Relaxed structures from a DFT study of Se on Si's site at the triple Shockley stacking fault (5,3) on (0001) in SiC (P63mc); 4H polytype

They can include metastable forms, forms that only their symmetry keeps from distorting, and reference structures, such as a clean host or a free molecule. Many lattices were held, and may come from another functional. Learned potentials proposed many of the starting structures, and made any amorphous part.

A periodic cell with the fault and a point defect at one site (144 C, 1 Se and 143 Si atoms), relaxed in r2SCAN:
288
Lattice="9.2277 -5.3276 0 0 10.6552 0 -1.538 -0.8879 30.1988" pbc="T T T"
Si 7.683 -2.665 0.009
Si 6.153 -0.002 0.003
Si 9.224 0.005 0.009
Si 7.688 2.67 0.005
Si 6.146 5.331 0.002
Si 1.531 7.993 0.003
Si 4.607 7.988 0.005
C 1.161 2.881 1.733
C 4.598 -2.686 1.901
C 7.607 -2.669 1.904
C 3.116 -0.125 1.887
C -0.003 0.014 1.893
C 6.153 -0.002 1.902
C 4.738 2.689 1.888
C 7.699 2.687 1.902
C 3.062 5.322 1.893
C 6.145 5.327 1.899
C -0.039 5.4 1.903
C 1.534 7.996 1.9
Si 6.118 -3.562 2.529
Si 1.513 -0.9 2.531
Si 4.656 -0.933 2.54
Si 7.691 -0.89 2.517
Si -0.066 1.808 2.495
Si 6.21 1.76 2.54
Si 1.476 4.48 2.494
Si 4.611 4.466 2.531
Si 7.686 4.45 2.523
Si -0.01 7.135 2.529
Si 3.064 7.1 2.523
Se 3.116 1.75 2.556
C 6.154 -3.564 4.419
C 1.546 -0.891 4.415
C 4.633 -0.905 4.425
C 7.7 -0.895 4.413
C 0.01 1.773 4.401
C 6.175 1.767 4.425
C 1.544 4.431 4.401
C 4.62 4.433 4.415
C 7.697 4.437 4.414
C 0.011 7.106 4.419
C 3.081 7.097 4.414
C 3.134 1.741 4.551
Si 7.698 -4.444 5.044
Si 0.01 3.545 5.041
Si 1.545 6.209 5.044
Si 3.086 -1.785 5.05
Si 6.17 -1.792 5.053
Si 1.524 0.87 5.062
Si 4.673 0.853 5.091
Si 7.712 0.879 5.053
Si 6.164 3.546 5.05
Si 3.084 3.571 5.062
Si 4.619 6.212 5.052
Si 0.005 8.875 5.052
C 7.699 -4.447 6.939
C 3.086 -1.782 6.943
C 6.165 -1.787 6.945
C 1.545 0.881 6.946
C 7.704 0.88 6.945
C 0.01 3.545 6.939
C 3.084 3.546 6.946
C 6.16 3.543 6.943
C 1.547 6.209 6.939
C 4.621 6.208 6.943
C 0.008 8.874 6.943
C 4.642 0.87 6.968
Si 6.162 -3.561 7.568
Si 1.546 -0.896 7.571
Si 4.629 -0.903 7.579
Si 7.701 -0.896 7.569
Si 0.006 1.771 7.569
Si 3.091 1.765 7.567
Si 6.171 1.768 7.579
Si 1.543 4.435 7.569
Si 4.624 4.434 7.571
Si 7.698 4.434 7.568
Si 0.011 7.097 7.568
Si 3.083 7.096 7.568
C 6.159 -3.559 9.454
C 1.545 -0.893 9.455
C 4.622 -0.898 9.461
C 7.697 -0.894 9.454
C 0.007 1.771 9.454
C 3.084 1.769 9.453
C 6.163 1.772 9.461
C 1.544 4.434 9.454
C 4.621 4.433 9.455
C 7.697 4.434 9.454
C 0.008 7.099 9.454
C 3.083 7.097 9.454
Si 4.621 -2.673 10.085
Si 7.696 -2.669 10.082
Si 0.007 -0.005 10.081
Si 3.083 -0.007 10.083
Si 6.16 -0.006 10.084
Si 1.545 2.658 10.081
Si 4.622 2.658 10.083
Si 7.699 2.66 10.085
Si 0.007 5.323 10.082
Si 3.082 5.322 10.081
Si 6.159 5.321 10.082
Si 1.545 7.986 10.082
C 4.619 -2.67 11.97
C 7.694 -2.669 11.968
C 0.005 -0.004 11.967
C 3.081 -0.005 11.968
C 6.157 -0.005 11.969
C 1.543 2.659 11.967
C 4.619 2.659 11.968
C 7.696 2.66 11.97
C 0.005 5.323 11.968
C 3.08 5.323 11.967
C 6.157 5.323 11.968
C 1.543 7.987 11.968
Si 7.694 -4.444 12.595
Si 3.081 -1.781 12.595
Si 6.156 -1.781 12.595
Si 1.543 0.884 12.594
Si 4.619 0.883 12.595
Si 7.695 0.884 12.595
Si 0.005 3.547 12.594
Si 3.08 3.547 12.595
Si 6.157 3.547 12.595
Si 1.543 6.211 12.595
Si 4.618 6.21 12.595
Si 0.005 8.876 12.596
C 7.693 -4.443 14.48
C 3.079 -1.779 14.481
C 6.155 -1.779 14.481
C 1.541 0.885 14.48
C 4.617 0.885 14.481
C 7.693 0.885 14.481
C 0.003 3.548 14.48
C 3.079 3.548 14.48
C 6.155 3.548 14.481
C 1.541 6.212 14.48
C 4.617 6.212 14.481
C 0.004 8.876 14.481
Si 6.155 -3.555 15.107
Si 1.541 -0.891 15.107
Si 4.617 -0.891 15.107
Si 7.693 -0.891 15.107
Si 0.003 1.773 15.107
Si 3.079 1.773 15.107
Si 6.155 1.773 15.107
Si 1.541 4.437 15.107
Si 4.617 4.436 15.107
Si 7.693 4.437 15.107
Si 0.003 7.101 15.107
Si 3.079 7.1 15.107
C 6.154 -3.554 16.992
C 1.54 -0.89 16.992
C 4.616 -0.89 16.992
C 7.692 -0.89 16.992
C 0.002 1.774 16.992
C 3.078 1.774 16.992
C 6.154 1.774 16.992
C 1.54 4.438 16.992
C 4.616 4.438 16.992
C 7.692 4.438 16.992
C 0.002 7.102 16.992
C 3.078 7.102 16.992
Si 4.615 -2.666 17.623
Si 7.691 -2.666 17.623
Si 0.002 -0.002 17.623
Si 3.077 -0.002 17.623
Si 6.153 -0.002 17.623
Si 1.539 2.662 17.623
Si 4.615 2.662 17.623
Si 7.691 2.662 17.623
Si 0.002 5.326 17.623
Si 3.077 5.326 17.623
Si 6.153 5.326 17.623
Si 1.539 7.99 17.623
C 4.614 -2.665 19.514
C 7.69 -2.665 19.514
C 0 -0.001 19.514
C 3.076 -0.001 19.514
C 6.152 -0.001 19.514
C 1.538 2.663 19.514
C 4.614 2.663 19.513
C 7.69 2.663 19.514
C 0 5.326 19.514
C 3.076 5.327 19.514
C 6.152 5.326 19.514
C 1.538 7.991 19.514
Si 6.152 -3.553 20.139
Si 1.538 -0.889 20.139
Si 4.613 -0.889 20.139
Si 7.689 -0.889 20.139
Si 0 1.775 20.139
Si 3.076 1.775 20.139
Si 6.151 1.774 20.138
Si 1.538 4.439 20.139
Si 4.613 4.439 20.138
Si 7.689 4.438 20.139
Si -0.001 7.103 20.139
Si 3.075 7.103 20.138
C 6.149 -3.552 22.023
C 1.536 -0.889 22.024
C 4.611 -0.888 22.024
C 7.687 -0.889 22.023
C -0.002 1.775 22.024
C 3.073 1.775 22.024
C 6.148 1.775 22.022
C 1.536 4.439 22.024
C 4.611 4.439 22.023
C 7.687 4.439 22.024
C -0.003 7.103 22.023
C 3.073 7.104 22.022
Si 6.149 -1.776 22.65
Si 7.686 0.888 22.649
Si 6.149 3.55 22.649
Si 1.536 6.216 22.649
Si 4.61 6.216 22.649
Si 7.687 -4.44 22.65
Si 3.073 -1.776 22.652
Si 1.535 0.887 22.651
Si 4.611 0.887 22.652
Si -0.002 3.551 22.65
Si 3.073 3.551 22.651
Si -0.003 8.879 22.651
C 7.686 -4.44 24.535
C 3.072 -1.774 24.538
C 6.147 -1.775 24.534
C 1.534 0.888 24.536
C 4.609 0.888 24.538
C 7.684 0.89 24.533
C -0.003 3.553 24.535
C 3.072 3.552 24.537
C 6.147 3.551 24.533
C 1.535 6.217 24.533
C 4.608 6.217 24.533
C -0.003 8.88 24.537
Si 4.611 -2.663 25.167
Si 7.685 -2.663 25.165
Si -0.002 0.001 25.168
Si 3.07 0.001 25.172
Si 6.148 0 25.168
Si 1.534 2.663 25.168
Si 4.61 2.664 25.168
Si 7.685 2.665 25.167
Si -0.005 5.333 25.162
Si 3.071 5.328 25.167
Si 6.144 5.327 25.162
Si 1.535 7.992 25.168
C -0.006 5.339 27.047
C 6.137 5.325 27.047
C 4.611 -2.663 27.06
C 7.685 -2.663 27.053
C -0.005 0.002 27.061
C 3.068 0.003 27.067
C 6.148 0 27.06
C 1.533 2.664 27.061
C 4.608 2.663 27.061
C 7.684 2.668 27.059
C 3.068 5.328 27.06
C 1.535 7.995 27.061
Si 7.673 -4.445 27.669
Si 3.075 -1.775 27.684
Si 6.15 -1.777 27.687
Si 1.528 0.892 27.698
Si 4.612 0.886 27.684
Si 7.685 0.892 27.684
Si -0.005 3.567 27.668
Si 3.07 3.553 27.683
Si 6.145 3.554 27.684
Si 1.531 6.218 27.684
Si 4.606 6.215 27.684
Si -0.006 8.882 27.683
C 7.658 -4.454 29.533
C -0.005 3.585 29.533
C 3.076 -1.776 29.572
C 6.15 -1.776 29.575
C 1.514 0.9 29.609
C 4.613 0.886 29.572
C 7.682 0.895 29.57
C 3.072 3.554 29.573
C 6.144 3.554 29.572
C 1.531 6.22 29.572
C 4.603 6.216 29.57
C -0.005 8.88 29.573
Si 7.684 -6.207 30.193
Si 1.536 -0.894 30.181
Si -0.086 1.825 30.177
Si 3.078 1.779 30.182
Si 1.527 4.439 30.193

A periodic cell with the fault and a point defect at one site (144 C, 1 Se and 143 Si atoms), relaxed in r2SCAN:
288
Lattice="9.2277 -5.3276 0 0 10.6552 0 -1.538 -0.8879 30.1988" pbc="T T T"
Si 7.687 -2.662 0.003
Si 6.157 0.006 -0.002
Si 4.633 2.675 0.032
Si 7.689 2.663 0.006
Si 3.083 5.329 -0.002
Si 6.151 5.327 0.006
Si 1.538 7.988 0.003
C 3.095 -0.142 1.835
C 1.424 2.752 1.834
C 4.615 -2.666 1.894
C 7.672 -2.658 1.897
C -0.007 -0.004 1.885
C 6.163 0.007 1.894
C 4.704 2.716 1.863
C 7.707 2.661 1.9
C -0.001 5.33 1.894
C 3.088 5.334 1.894
C 6.158 5.344 1.899
C 1.534 7.973 1.898
Si 6.15 -3.551 2.523
Si 1.506 -0.913 2.536
Si 4.662 -0.904 2.525
Si 7.694 -0.886 2.522
Si -0.038 1.761 2.537
Si 6.141 1.794 2.511
Si 4.625 4.421 2.511
Si 7.684 4.436 2.516
Si 1.548 4.49 2.525
Si 0 7.102 2.523
Si 3.079 7.107 2.522
Se 2.634 1.521 2.719
C 6.152 -3.546 4.412
C 1.541 -0.903 4.424
C 4.618 -0.881 4.411
C 7.695 -0.884 4.411
C -0.012 1.785 4.424
C 6.166 1.779 4.41
C 1.547 4.439 4.411
C 4.625 4.449 4.409
C 7.695 4.442 4.411
C 0.006 7.1 4.412
C 3.082 7.106 4.411
C 3.104 1.792 4.584
Si 6.161 -1.776 5.047
Si 7.698 0.89 5.042
Si 6.156 3.554 5.043
Si 1.543 6.222 5.046
Si 4.62 6.221 5.042
Si 7.684 -4.437 5.05
Si 3.079 -1.779 5.05
Si 1.508 0.87 5.064
Si 4.666 0.882 5.07
Si -0.001 3.555 5.05
Si 3.098 3.599 5.07
Si -0.001 8.872 5.05
C 7.687 -4.441 6.943
C 3.078 -1.775 6.943
C 6.154 -1.776 6.939
C 7.691 0.887 6.938
C 0.003 3.552 6.942
C 6.152 3.551 6.939
C 1.539 6.216 6.939
C 4.614 6.216 6.938
C -0.002 8.876 6.942
C 1.525 0.88 6.957
C 4.62 0.884 6.953
C 3.076 3.558 6.953
Si 6.151 -3.552 7.566
Si 1.535 -0.892 7.573
Si 4.616 -0.893 7.572
Si 7.691 -0.887 7.565
Si -0.005 1.775 7.572
Si 3.071 1.772 7.567
Si 6.157 1.777 7.57
Si 1.536 4.443 7.572
Si 4.618 4.442 7.57
Si 7.689 4.439 7.567
Si 0 7.102 7.566
Si 3.077 7.103 7.565
C 6.151 -3.553 9.452
C 1.537 -0.892 9.457
C 4.614 -0.89 9.456
C 7.689 -0.889 9.452
C -0.003 1.776 9.457
C 3.075 1.775 9.453
C 6.153 1.775 9.454
C 1.537 4.44 9.455
C 4.615 4.439 9.454
C 7.689 4.438 9.453
C 0 7.102 9.452
C 3.076 7.102 9.452
Si 4.613 -2.666 10.081
Si 7.688 -2.664 10.081
Si -0.001 -0.001 10.081
Si 3.075 -0.002 10.08
Si 6.152 -0.001 10.08
Si 1.537 2.663 10.08
Si 4.614 2.663 10.08
Si 7.691 2.663 10.081
Si -0.001 5.327 10.081
Si 3.076 5.327 10.08
Si 6.152 5.327 10.081
Si 1.538 7.988 10.081
C 4.613 -2.666 11.967
C 7.688 -2.665 11.967
C -0.001 -0.001 11.967
C 3.076 -0.001 11.966
C 6.151 -0.001 11.966
C 1.537 2.663 11.966
C 4.613 2.663 11.966
C 7.69 2.663 11.966
C -0.001 5.326 11.967
C 3.076 5.326 11.966
C 6.151 5.327 11.966
C 1.537 7.989 11.967
Si 7.689 -4.441 12.593
Si 3.075 -1.777 12.593
Si 6.151 -1.777 12.593
Si 1.537 0.887 12.592
Si 4.613 0.887 12.593
Si 7.689 0.887 12.593
Si -0.001 3.55 12.593
Si 3.076 3.55 12.593
Si 6.151 3.551 12.593
Si 1.537 6.214 12.593
Si 4.613 6.214 12.593
Si 0 8.878 12.593
C 7.689 -4.441 14.479
C 3.075 -1.777 14.479
C 6.15 -1.777 14.479
C 1.537 0.887 14.479
C 4.613 0.887 14.479
C 7.689 0.887 14.479
C -0.001 3.551 14.479
C 3.075 3.551 14.479
C 6.151 3.551 14.479
C 1.537 6.214 14.479
C 4.613 6.214 14.479
C -0.001 8.878 14.479
Si 6.151 -3.552 15.105
Si 1.537 -0.889 15.104
Si 4.613 -0.889 15.105
Si 7.689 -0.889 15.105
Si -0.001 1.775 15.104
Si 3.075 1.775 15.105
Si 6.151 1.775 15.105
Si 1.537 4.438 15.105
Si 4.613 4.439 15.105
Si 7.689 4.439 15.105
Si -0.001 7.102 15.105
Si 3.075 7.102 15.105
C 6.151 -3.552 16.99
C 1.537 -0.889 16.99
C 4.613 -0.888 16.99
C 7.689 -0.888 16.99
C -0.001 1.775 16.99
C 3.075 1.775 16.99
C 6.151 1.775 16.99
C 1.537 4.439 16.99
C 4.613 4.439 16.99
C 7.689 4.439 16.99
C -0.001 7.103 16.99
C 3.075 7.103 16.99
Si 4.613 -2.664 17.621
Si 7.689 -2.664 17.621
Si -0.001 -0.001 17.621
Si 3.075 -0.001 17.621
Si 6.151 -0.001 17.621
Si 1.537 2.663 17.621
Si 4.613 2.663 17.621
Si 7.689 2.663 17.621
Si -0.001 5.327 17.621
Si 3.075 5.327 17.621
Si 6.151 5.327 17.621
Si 1.537 7.991 17.621
C 4.613 -2.664 19.511
C 7.689 -2.664 19.512
C -0.001 -0.001 19.512
C 3.075 -0.001 19.512
C 6.151 0 19.511
C 1.537 2.663 19.512
C 4.613 2.663 19.511
C 7.689 2.663 19.511
C -0.001 5.327 19.511
C 3.075 5.327 19.511
C 6.151 5.327 19.511
C 1.537 7.991 19.511
Si 6.151 -3.553 20.135
Si 1.537 -0.888 20.136
Si 4.613 -0.888 20.135
Si 7.689 -0.889 20.135
Si -0.001 1.775 20.136
Si 3.075 1.775 20.136
Si 6.151 1.775 20.136
Si 1.537 4.439 20.135
Si 4.613 4.439 20.136
Si 7.689 4.439 20.136
Si -0.001 7.103 20.135
Si 3.075 7.103 20.135
C 6.151 -3.552 22.02
C 1.537 -0.888 22.021
C 4.613 -0.888 22.02
C 7.689 -0.889 22.02
C -0.001 1.775 22.021
C 3.075 1.776 22.021
C 6.151 1.776 22.021
C 1.537 4.439 22.021
C 4.613 4.439 22.021
C 7.689 4.439 22.021
C -0.001 7.104 22.02
C 3.075 7.104 22.02
Si 7.689 -4.44 22.647
Si 3.075 -1.776 22.647
Si 6.151 -1.776 22.646
Si 1.537 0.888 22.647
Si 4.613 0.888 22.647
Si 7.689 0.888 22.646
Si -0.001 3.552 22.647
Si 3.075 3.551 22.647
Si 6.151 3.551 22.647
Si 1.537 6.215 22.646
Si 4.613 6.215 22.646
Si -0.001 8.879 22.647
C 7.689 -4.44 24.533
C 3.076 -1.775 24.533
C 6.152 -1.776 24.53
C 1.538 0.888 24.533
C 4.613 0.888 24.533
C 7.689 0.889 24.531
C 0 3.553 24.533
C 3.075 3.552 24.533
C 6.151 3.552 24.532
C 1.538 6.216 24.53
C 4.614 6.215 24.531
C -0.001 8.88 24.533
Si 4.615 -2.665 25.161
Si 7.689 -2.663 25.162
Si 0 0.001 25.165
Si 3.076 0.001 25.164
Si 6.152 0 25.162
Si 1.538 2.664 25.164
Si 4.613 2.664 25.164
Si 7.688 2.664 25.163
Si 0 5.33 25.161
Si 3.075 5.328 25.163
Si 6.151 5.327 25.163
Si 1.538 7.992 25.162
C 4.619 -2.665 27.051
C 7.691 -2.663 27.053
C 0.002 0.001 27.058
C 3.077 0.001 27.057
C 6.154 0 27.053
C 1.539 2.665 27.057
C 4.613 2.664 27.055
C 7.688 2.664 27.054
C 0.001 5.334 27.051
C 3.076 5.33 27.053
C 6.151 5.326 27.054
C 1.539 7.993 27.053
Si 7.687 -4.44 27.676
Si 3.083 -1.778 27.67
Si 6.154 -1.775 27.679
Si 1.541 0.89 27.685
Si 4.616 0.888 27.682
Si 7.689 0.889 27.68
Si 0.001 3.56 27.67
Si 3.077 3.555 27.682
Si 6.149 3.551 27.681
Si 1.539 6.218 27.68
Si 4.615 6.215 27.68
Si -0.002 8.878 27.676
C 7.688 -4.438 29.562
C 3.087 -1.78 29.552
C 6.155 -1.775 29.567
C 1.544 0.892 29.582
C 4.619 0.886 29.56
C 7.691 0.891 29.566
C 0.002 3.564 29.552
C 3.077 3.557 29.56
C 6.151 3.551 29.566
C 1.54 6.219 29.568
C 4.617 6.216 29.566
C 0 8.877 29.562
Si 3.08 -3.553 30.195
Si 1.55 -0.896 30.152
Si -0.001 1.791 30.152
Si -1.537 4.444 30.195
Si 7.687 4.438 30.194

A periodic cell with the fault and a point defect at one site (144 C, 1 Se and 143 Si atoms), relaxed in r2SCAN:
288
Lattice="9.2277 -5.3276 0 0 10.6552 0 -1.538 -0.8879 30.1988" pbc="T T T"
Si 4.614 -2.662 0.016
Si 7.662 -2.629 0.037
Si 3.121 0.009 0.038
Si 6.153 0.001 0.012
Si 7.676 2.623 0.038
Si 1.568 2.699 0.038
Si 4.616 2.665 0.016
Si 0.001 5.327 0.016
Si 3.077 5.329 0.012
Si 6.109 5.337 0.038
Si 1.554 7.95 0.037
C 4.614 -2.661 1.907
C 7.687 -2.661 1.914
C 3.082 0.005 1.914
C 6.154 0.001 1.906
C 1.545 2.667 1.914
C 4.618 2.667 1.908
C 7.693 2.66 1.914
C 0.002 5.326 1.907
C 3.078 5.329 1.906
C 6.15 5.333 1.914
C 1.539 7.988 1.914
C 0.002 0.001 1.972
Si 6.152 -3.549 2.541
Si 1.522 -0.876 2.528
Si 4.616 -0.886 2.538
Si 7.692 -0.887 2.538
Si 0.002 1.756 2.528
Si 3.08 1.779 2.541
Si 6.154 1.777 2.538
Si 1.54 4.441 2.538
Si 4.616 4.441 2.538
Si 7.711 4.452 2.528
Si 0.002 7.102 2.541
Si 3.078 7.105 2.538
C 6.154 -3.55 4.423
C 1.548 -0.891 4.425
C 4.618 -0.888 4.422
C 7.692 -0.885 4.422
C 0.002 1.786 4.425
C 3.079 1.777 4.423
C 6.152 1.776 4.422
C 1.54 4.443 4.422
C 4.614 4.44 4.422
C 7.685 4.437 4.425
C 0.002 7.104 4.423
C 3.08 7.104 4.422
Si 7.695 -4.44 5.05
Si 1.537 0.887 5.05
Si 0.002 8.884 5.05
Si 3.079 -1.775 5.055
Si 6.155 -1.775 5.054
Si 4.615 0.888 5.053
Si 7.691 0.89 5.054
Si 0.002 3.554 5.055
Si 3.077 3.553 5.054
Si 6.153 3.553 5.054
Si 1.541 6.218 5.054
Si 4.616 6.216 5.054
C 7.691 -4.439 6.943
C 3.079 -1.777 6.946
C 6.154 -1.775 6.945
C 1.539 0.889 6.943
C 4.614 0.888 6.944
C 7.69 0.889 6.945
C 0.001 3.556 6.946
C 3.076 3.553 6.944
C 6.15 3.551 6.946
C 1.539 6.217 6.945
C 4.615 6.215 6.945
C 0.001 8.88 6.943
Si 6.154 -3.552 7.567
Si 1.539 -0.888 7.567
Si 4.615 -0.888 7.569
Si 7.691 -0.886 7.569
Si 0.001 1.777 7.566
Si 3.076 1.776 7.567
Si 6.152 1.776 7.569
Si 1.539 4.441 7.569
Si 4.614 4.439 7.569
Si 7.69 4.44 7.566
Si 0.001 7.105 7.568
Si 3.078 7.104 7.569
C 6.152 -3.551 9.454
C 1.538 -0.888 9.454
C 4.615 -0.888 9.455
C 7.69 -0.887 9.455
C 0 1.776 9.453
C 3.076 1.776 9.454
C 6.152 1.776 9.455
C 1.539 4.44 9.455
C 4.614 4.44 9.455
C 7.69 4.44 9.453
C 0 7.104 9.454
C 3.076 7.103 9.455
Si 4.615 -2.664 10.08
Si 7.69 -2.663 10.08
Si 0.001 0.001 10.079
Si 3.076 0 10.08
Si 6.152 0 10.081
Si 1.538 2.664 10.08
Si 4.614 2.664 10.08
Si 7.69 2.665 10.08
Si 0.001 5.328 10.08
Si 3.076 5.328 10.081
Si 6.152 5.328 10.08
Si 1.539 7.992 10.08
C 4.614 -2.664 11.967
C 7.69 -2.663 11.967
C 0 0 11.966
C 3.076 0 11.966
C 6.152 0 11.967
C 1.538 2.664 11.967
C 4.614 2.664 11.967
C 7.69 2.664 11.967
C 0 5.328 11.967
C 3.076 5.328 11.967
C 6.152 5.328 11.967
C 1.538 7.992 11.967
Si 7.69 -4.439 12.592
Si 3.076 -1.776 12.592
Si 6.152 -1.776 12.592
Si 1.538 0.888 12.592
Si 4.614 0.888 12.592
Si 7.69 0.888 12.592
Si 0 3.552 12.592
Si 3.076 3.552 12.592
Si 6.152 3.552 12.592
Si 1.538 6.216 12.592
Si 4.614 6.216 12.592
Si 0 8.88 12.592
C 7.69 -4.439 14.479
C 3.076 -1.776 14.479
C 6.152 -1.776 14.479
C 1.538 0.888 14.479
C 4.614 0.888 14.479
C 7.69 0.888 14.479
C 0 3.552 14.479
C 3.076 3.552 14.479
C 6.152 3.552 14.479
C 1.538 6.216 14.479
C 4.614 6.216 14.479
C 0 8.88 14.479
Si 6.152 -3.552 15.104
Si 1.538 -0.888 15.103
Si 4.614 -0.888 15.104
Si 7.69 -0.888 15.104
Si 0 1.776 15.104
Si 3.076 1.776 15.104
Si 6.152 1.776 15.104
Si 1.538 4.44 15.104
Si 4.614 4.44 15.104
Si 7.69 4.44 15.104
Si 0 7.104 15.104
Si 3.076 7.104 15.104
C 6.152 -3.552 16.99
C 1.538 -0.888 16.99
C 4.614 -0.888 16.99
C 7.69 -0.888 16.99
C 0 1.776 16.99
C 3.076 1.776 16.99
C 6.152 1.776 16.99
C 1.538 4.44 16.99
C 4.614 4.44 16.99
C 7.69 4.44 16.99
C 0 7.104 16.99
C 3.076 7.104 16.99
Si 4.614 -2.664 17.619
Si 7.69 -2.664 17.62
Si 0 0 17.62
Si 3.076 0 17.619
Si 6.152 0 17.619
Si 1.538 2.664 17.619
Si 4.614 2.664 17.62
Si 7.69 2.664 17.62
Si 0 5.328 17.619
Si 3.076 5.328 17.619
Si 6.152 5.328 17.62
Si 1.538 7.992 17.62
C 4.614 -2.664 19.511
C 7.689 -2.664 19.511
C -0.001 0 19.512
C 3.075 0 19.511
C 6.152 0 19.511
C 1.537 2.664 19.511
C 4.614 2.664 19.511
C 7.689 2.664 19.512
C -0.001 5.328 19.511
C 3.076 5.328 19.511
C 6.152 5.328 19.512
C 1.537 7.992 19.511
Si 6.151 -3.552 20.135
Si 1.537 -0.888 20.135
Si 4.613 -0.888 20.133
Si 7.689 -0.888 20.134
Si -0.001 1.776 20.135
Si 3.076 1.776 20.134
Si 6.151 1.776 20.135
Si 1.537 4.44 20.133
Si 4.613 4.44 20.135
Si 7.689 4.44 20.135
Si -0.001 7.104 20.135
Si 3.075 7.104 20.134
C 6.151 -3.552 22.021
C 1.537 -0.888 22.021
C 4.613 -0.888 22.018
C 7.689 -0.889 22.019
C -0.001 1.776 22.021
C 3.076 1.776 22.019
C 6.151 1.776 22.021
C 1.537 4.439 22.018
C 4.613 4.44 22.021
C 7.689 4.439 22.022
C -0.001 7.103 22.021
C 3.074 7.104 22.019
Si 7.689 -4.44 22.647
Si 3.076 -1.775 22.645
Si 6.15 -1.776 22.645
Si 1.538 0.889 22.645
Si 4.613 0.886 22.644
Si 7.689 0.886 22.645
Si 0 3.552 22.645
Si 3.074 3.552 22.645
Si 6.15 3.551 22.647
Si 1.537 6.214 22.644
Si 4.611 6.216 22.645
Si -0.001 8.879 22.647
C 7.689 -4.438 24.535
C 3.078 -1.775 24.53
C 6.149 -1.774 24.53
C 1.54 0.89 24.53
C 4.613 0.885 24.53
C 7.689 0.885 24.53
C 0.001 3.554 24.53
C 3.072 3.553 24.53
C 6.15 3.551 24.535
C 1.538 6.213 24.53
C 4.61 6.217 24.53
C 0.001 8.879 24.535
Si 4.614 -2.663 25.164
Si 7.689 -2.656 25.157
Si 0.005 0.003 25.16
Si 3.075 -0.001 25.164
Si 6.151 0 25.164
Si 1.537 2.664 25.164
Si 4.606 2.66 25.157
Si 7.689 2.657 25.16
Si 0 5.328 25.164
Si 3.075 5.327 25.164
Si 6.146 5.331 25.16
Si 1.544 7.988 25.157
C 7.69 -2.649 27.042
C 4.601 2.657 27.042
C 1.551 7.985 27.042
C 4.616 -2.663 27.061
C 0.014 0.008 27.052
C 3.076 -0.001 27.06
C 6.15 0.001 27.06
C 7.69 2.649 27.052
C 1.536 2.665 27.061
C 0.002 5.329 27.061
C 3.076 5.326 27.06
C 6.139 5.336 27.052
Si 7.69 -4.432 27.647
Si 6.146 3.549 27.647
Si 0.006 8.876 27.647
Si 3.078 -1.777 27.682
Si 6.152 -1.774 27.682
Si 1.542 0.891 27.684
Si 4.612 0.888 27.682
Si 7.69 0.884 27.684
Si 0 3.554 27.682
Si 3.075 3.551 27.682
Si 1.54 6.216 27.682
Si 4.61 6.218 27.684
C 7.691 -4.262 29.545
C 6 3.464 29.546
C 0.154 8.792 29.545
C 3.09 -1.779 29.573
C 6.15 -1.761 29.573
C 1.536 0.887 29.579
C 4.604 0.88 29.573
C 7.691 0.893 29.579
C 3.064 3.548 29.573
C 0.004 3.566 29.573
C 1.549 6.207 29.573
C 4.618 6.214 29.579
Se 7.691 4.441 29.664
